Relaxed structures: I4/mmm CaO2(001) on R-3m NaInSe2(11-20)

9 cells of CaO2(001) on 2 of NaInSe2(11-20), with [120] along [1-10-1]; the film is strained by −0.7% and −0.7% in the plane and +0.9% along its normal. The learned potential PET-MAD placed the film on the substrate, for up to three pairs of terminations. DFT then relaxed up to 6 Å on each side of the interface, with the rest of the substrate held and the rest of the film rigid, and the same atoms of each slab alone.

The interface (54 Ca, 24 In, 24 Na, 108 O and 48 Se atoms), relaxed in r2SCAN+rVV10:
258
Lattice="2.2976 6.8974 0 -11.4878 6.8974 0 0 0 56" pbc="T T F"
Se -0.938 2.05 6.514
Se -3.667 4.854 6.513
Se -5.533 8.947 6.514
Se -8.263 11.752 6.513
Na -8.043 6.892 6.677
Na -1.15 6.892 6.677
In -5.747 3.45 7.104
In 1.146 3.45 7.104
In -2.302 3.451 8.417
In -6.897 10.348 8.417
Na -4.601 6.898 8.479
Na 2.292 6.898 8.479
Se -7.016 5.122 8.708
Se -0.123 5.122 8.708
Se -9.069 8.667 8.702
Se -2.177 8.667 8.702
Se -1.099 1.961 10.6
Se -3.496 4.933 10.599
Se -5.694 8.859 10.6
Se -8.091 11.83 10.599
In 1.147 3.45 10.712
In -5.746 3.45 10.712
Na -8.044 6.896 10.752
Na -1.151 6.896 10.752
Na 0 0 12.635
In -2.298 3.449 12.635
Se -6.893 4.995 12.635
Se 0 4.995 12.635
Na -4.595 6.897 12.635
Se -9.19 8.8 12.635
Se -2.298 8.8 12.635
In -6.893 10.346 12.635
Se -1.149 1.903 14.624
In -5.744 3.449 14.624
In 1.149 3.449 14.624
Se -3.446 4.995 14.624
Na -8.041 6.897 14.624
Na -1.149 6.897 14.624
Se -5.744 8.8 14.624
Se -8.041 11.892 14.624
Na 0 0 16.614
In -2.298 3.449 16.614
Se -6.893 4.995 16.614
Se 0 4.995 16.614
Na -4.595 6.897 16.614
Se -9.19 8.8 16.614
Se -2.298 8.8 16.614
In -6.893 10.346 16.614
Se -1.149 1.903 18.604
In -5.744 3.449 18.604
In 1.149 3.449 18.604
Se -3.446 4.995 18.604
Na -8.041 6.897 18.604
Na -1.149 6.897 18.604
Se -5.744 8.8 18.604
Se -8.041 11.892 18.604
Na 0 0 20.594
In -2.298 3.449 20.594
Se -6.893 4.995 20.594
Se 0 4.995 20.594
Na -4.595 6.897 20.594
Se -9.19 8.8 20.594
Se -2.298 8.8 20.594
In -6.893 10.346 20.594
Se -1.149 1.903 22.583
In -5.744 3.449 22.583
In 1.149 3.449 22.583
Se -3.446 4.995 22.583
Na -8.041 6.897 22.583
Na -1.149 6.897 22.583
Se -5.744 8.8 22.583
Se -8.041 11.892 22.583
In -2.296 3.45 24.529
Na -4.577 6.913 24.48
Na 2.279 6.887 24.481
In -6.892 10.346 24.539
Se -0.047 4.937 24.617
Se -6.93 4.96 24.593
Se -9.152 8.836 24.593
Se -2.248 8.86 24.616
Se -1.059 1.738 26.541
Se -3.53 5.17 26.534
Se -5.6 8.684 26.545
Se -8.179 12.009 26.538
Na -8.042 6.904 26.62
In -5.743 3.506 26.708
In -10.337 10.3 26.71
Na -1.15 6.908 26.789
In -2.294 3.458 28.137
In -6.891 10.348 28.135
Se -7.147 4.959 28.581
Se -8.942 8.852 28.586
Se -0.154 4.774 28.655
Se -2.141 9.05 28.657
Na -4.68 6.759 28.843
Na -11.384 7.012 28.83
O -0.134 1.122 30.933
O -4.624 5.778 30.976
O -2.407 3.454 31.123
O -9.326 5.75 31.126
O -6.868 8.063 31.146
O -0.038 5.764 31.347
O -2.395 7.987 31.322
O -4.726 10.304 31.254
O -9.165 10.383 31.256
Ca -0.03 3.447 31.596
Ca -4.693 3.428 31.664
Ca -6.971 5.732 31.74
Ca -9.216 8.065 31.755
Ca -2.32 5.746 32.137
Ca -0.069 8.08 32.08
Ca -6.954 10.35 32.132
Ca -4.651 8.059 32.215
Ca -9.261 12.634 32.205
O -0.001 1.177 32.433
O -4.667 5.712 32.479
O -2.204 3.464 32.62
O -9.216 5.774 32.631
O -6.986 8.021 32.65
O -0.051 5.885 32.848
O -2.344 8.089 32.823
O -9.329 10.355 32.752
O -4.608 10.356 32.754
O -0.08 3.438 34.572
O -4.645 3.48 34.571
O -6.944 5.771 34.57
O -2.429 5.756 34.579
O -9.268 8.043 34.57
O -4.696 8.016 34.582
O -0.01 8.061 34.578
O -6.956 10.357 34.574
O -9.205 12.697 34.581
Ca -9.268 10.344 35.245
Ca -4.642 10.367 35.247
Ca -2.36 3.456 35.287
Ca -0.063 5.741 35.273
Ca -9.233 5.766 35.34
Ca -6.973 8.049 35.332
Ca -2.352 8.069 35.286
Ca -0.052 1.178 35.427
Ca -4.672 5.74 35.429
O -4.654 3.459 36.069
O -0.059 3.459 36.069
O -6.952 5.758 36.069
O -2.356 5.758 36.069
O -9.249 8.057 36.069
O -4.654 8.057 36.069
O -0.059 8.057 36.069
O -6.952 10.356 36.069
O -9.249 12.655 36.069
O -0.059 1.16 37.908
O -2.356 3.459 37.908
O -9.249 5.758 37.908
O -4.654 5.758 37.908
O -0.059 5.758 37.908
O -6.951 8.057 37.908
O -2.356 8.057 37.908
O -9.249 10.356 37.908
O -4.654 10.356 37.908
Ca -4.653 3.46 38.662
Ca -0.058 3.46 38.662
Ca -6.951 5.759 38.662
Ca -2.356 5.759 38.662
Ca -9.248 8.058 38.662
Ca -4.653 8.058 38.662
Ca -0.058 8.058 38.662
Ca -6.951 10.357 38.662
Ca -9.248 12.656 38.662
O -0.059 1.16 39.415
O -2.356 3.459 39.415
O -9.249 5.758 39.415
O -4.654 5.758 39.415
O -0.059 5.758 39.415
O -6.952 8.057 39.415
O -2.356 8.057 39.415
O -9.249 10.356 39.415
O -4.654 10.356 39.415
O -4.654 3.459 41.254
O -0.059 3.459 41.254
O -6.951 5.758 41.254
O -2.356 5.758 41.254
O -9.249 8.057 41.254
O -4.654 8.057 41.254
O -0.059 8.057 41.254
O -6.951 10.356 41.254
O -9.249 12.655 41.254
Ca -0.058 1.16 42.008
Ca -2.356 3.46 42.008
Ca -9.248 5.759 42.008
Ca -4.653 5.759 42.008
Ca -0.058 5.759 42.008
Ca -6.951 8.058 42.008
Ca -2.356 8.058 42.008
Ca -9.248 10.357 42.008
Ca -4.653 10.357 42.008
O -4.654 3.459 42.761
O -0.059 3.459 42.761
O -6.952 5.758 42.761
O -2.356 5.758 42.761
O -9.249 8.057 42.761
O -4.654 8.057 42.761
O -0.059 8.057 42.761
O -6.952 10.356 42.761
O -9.249 12.655 42.761
O -0.059 1.16 44.6
O -2.356 3.459 44.6
O -9.249 5.758 44.6
O -4.654 5.758 44.6
O -0.059 5.758 44.6
O -6.951 8.057 44.6
O -2.356 8.057 44.6
O -9.249 10.356 44.6
O -4.654 10.356 44.6
Ca -4.66 3.462 45.336
Ca -0.065 3.462 45.336
Ca -6.957 5.761 45.336
Ca -2.362 5.761 45.336
Ca -9.255 8.06 45.336
Ca -4.66 8.06 45.336
Ca -0.064 8.06 45.336
Ca -6.957 10.359 45.336
Ca -9.255 12.658 45.336
O -0.069 1.166 46.1
O -2.366 3.465 46.1
O -9.259 5.764 46.1
O -4.664 5.764 46.1
O -0.069 5.764 46.1
O -6.962 8.063 46.1
O -2.366 8.063 46.1
O -9.259 10.362 46.1
O -4.664 10.362 46.1
O -4.652 3.455 47.972
O -0.057 3.455 47.972
O -6.95 5.754 47.972
O -2.355 5.754 47.972
O -9.247 8.053 47.972
O -4.652 8.053 47.972
O -0.057 8.053 47.972
O -6.95 10.353 47.972
O -9.247 12.652 47.972
Ca -0.057 1.156 48.664
Ca -2.355 3.455 48.664
Ca -9.248 5.754 48.664
Ca -4.653 5.754 48.664
Ca -0.057 5.754 48.664
Ca -6.95 8.054 48.664
Ca -2.355 8.054 48.664
Ca -9.248 10.353 48.664
Ca -4.652 10.353 48.664
O -4.653 3.452 49.482
O -0.058 3.452 49.482
O -6.951 5.751 49.482
O -2.356 5.751 49.482
O -9.248 8.05 49.482
O -4.653 8.05 49.482
O -0.058 8.05 49.482
O -6.951 10.35 49.482
O -9.248 12.649 49.482

The strained slab of I4/mmm CaO2(001) alone (54 Ca and 108 O atoms), relaxed in r2SCAN+rVV10:
162
Lattice="2.2976 6.8974 0 -11.4878 6.8974 0 0 0 32" pbc="T T F"
O -0.057 1.159 6.883
O -2.355 3.458 6.883
O -9.247 5.757 6.882
O -4.652 5.757 6.882
O -0.057 5.757 6.882
O -6.95 8.056 6.882
O -2.354 8.056 6.882
O -9.247 10.355 6.883
O -4.652 10.355 6.883
Ca -4.652 3.457 7.691
Ca -0.057 3.457 7.691
Ca -6.95 5.756 7.691
Ca -2.355 5.756 7.69
Ca -9.247 8.055 7.692
Ca -4.652 8.055 7.691
Ca -0.057 8.055 7.691
Ca -6.95 10.354 7.69
Ca -9.247 12.653 7.691
O -0.057 1.157 8.389
O -2.355 3.456 8.389
O -9.247 5.755 8.388
O -4.652 5.755 8.388
O -0.057 5.755 8.388
O -6.949 8.055 8.388
O -2.355 8.055 8.388
O -9.247 10.354 8.389
O -4.652 10.354 8.389
O -4.655 3.468 10.243
O -0.06 3.468 10.243
O -6.952 5.767 10.243
O -2.357 5.767 10.243
O -9.25 8.066 10.243
O -4.655 8.066 10.243
O -0.06 8.066 10.243
O -6.952 10.365 10.243
O -9.25 12.665 10.243
Ca -0.059 1.163 10.976
Ca -2.356 3.463 10.974
Ca -9.249 5.762 10.976
Ca -4.654 5.762 10.976
Ca -0.059 5.762 10.975
Ca -6.951 8.061 10.976
Ca -2.356 8.061 10.976
Ca -9.249 10.36 10.974
Ca -4.654 10.36 10.973
O -4.653 3.457 11.736
O -0.058 3.457 11.736
O -6.95 5.756 11.736
O -2.355 5.756 11.736
O -9.248 8.055 11.736
O -4.653 8.055 11.736
O -0.058 8.055 11.736
O -6.95 10.354 11.736
O -9.248 12.653 11.736
O -0.057 1.158 13.575
O -2.355 3.457 13.575
O -9.248 5.756 13.575
O -4.652 5.756 13.575
O -0.057 5.756 13.575
O -6.95 8.055 13.575
O -2.355 8.055 13.575
O -9.248 10.354 13.575
O -4.652 10.354 13.575
Ca -4.652 3.457 14.329
Ca -0.057 3.457 14.329
Ca -6.949 5.756 14.329
Ca -2.354 5.756 14.329
Ca -9.247 8.056 14.329
Ca -4.652 8.056 14.329
Ca -0.057 8.056 14.329
Ca -6.949 10.355 14.329
Ca -9.247 12.654 14.329
O -0.058 1.158 15.082
O -2.355 3.457 15.082
O -9.248 5.756 15.082
O -4.653 5.756 15.082
O -0.058 5.756 15.082
O -6.95 8.055 15.082
O -2.355 8.055 15.082
O -9.248 10.354 15.082
O -4.653 10.354 15.082
O -4.652 3.457 16.921
O -0.057 3.457 16.921
O -6.95 5.756 16.921
O -2.355 5.756 16.921
O -9.248 8.055 16.921
O -4.652 8.055 16.921
O -0.057 8.055 16.921
O -6.95 10.354 16.921
O -9.248 12.653 16.921
Ca -0.057 1.158 17.675
Ca -2.354 3.457 17.675
Ca -9.247 5.756 17.675
Ca -4.652 5.756 17.675
Ca -0.057 5.756 17.675
Ca -6.949 8.056 17.675
Ca -2.354 8.056 17.675
Ca -9.247 10.355 17.675
Ca -4.652 10.355 17.675
O -4.653 3.457 18.428
O -0.058 3.457 18.428
O -6.95 5.756 18.428
O -2.355 5.756 18.428
O -9.248 8.055 18.428
O -4.653 8.055 18.428
O -0.058 8.055 18.428
O -6.95 10.354 18.428
O -9.248 12.653 18.428
O -0.057 1.158 20.267
O -2.355 3.457 20.267
O -9.248 5.756 20.267
O -4.652 5.756 20.267
O -0.057 5.756 20.267
O -6.95 8.055 20.267
O -2.355 8.055 20.267
O -9.248 10.354 20.267
O -4.652 10.354 20.267
Ca -4.658 3.46 21.003
Ca -0.063 3.46 21.003
Ca -6.956 5.759 21.003
Ca -2.361 5.759 21.003
Ca -9.253 8.058 21.003
Ca -4.658 8.058 21.003
Ca -0.063 8.058 21.003
Ca -6.956 10.357 21.003
Ca -9.253 12.656 21.003
O -0.068 1.164 21.767
O -2.365 3.463 21.767
O -9.258 5.762 21.767
O -4.663 5.762 21.767
O -0.068 5.762 21.767
O -6.96 8.061 21.767
O -2.365 8.061 21.767
O -9.258 10.36 21.767
O -4.663 10.36 21.767
O -4.651 3.453 23.639
O -0.056 3.453 23.639
O -6.949 5.752 23.639
O -2.353 5.752 23.639
O -9.246 8.051 23.639
O -4.651 8.051 23.639
O -0.056 8.051 23.639
O -6.949 10.35 23.639
O -9.246 12.649 23.639
Ca -0.056 1.154 24.331
Ca -2.354 3.453 24.331
Ca -9.246 5.752 24.331
Ca -4.651 5.752 24.331
Ca -0.056 5.752 24.331
Ca -6.949 8.051 24.331
Ca -2.354 8.051 24.331
Ca -9.246 10.351 24.331
Ca -4.651 10.351 24.331
O -4.652 3.45 25.149
O -0.057 3.45 25.149
O -6.949 5.749 25.149
O -2.354 5.749 25.149
O -9.247 8.048 25.149
O -4.652 8.048 25.149
O -0.057 8.048 25.149
O -6.949 10.347 25.149
O -9.247 12.646 25.149
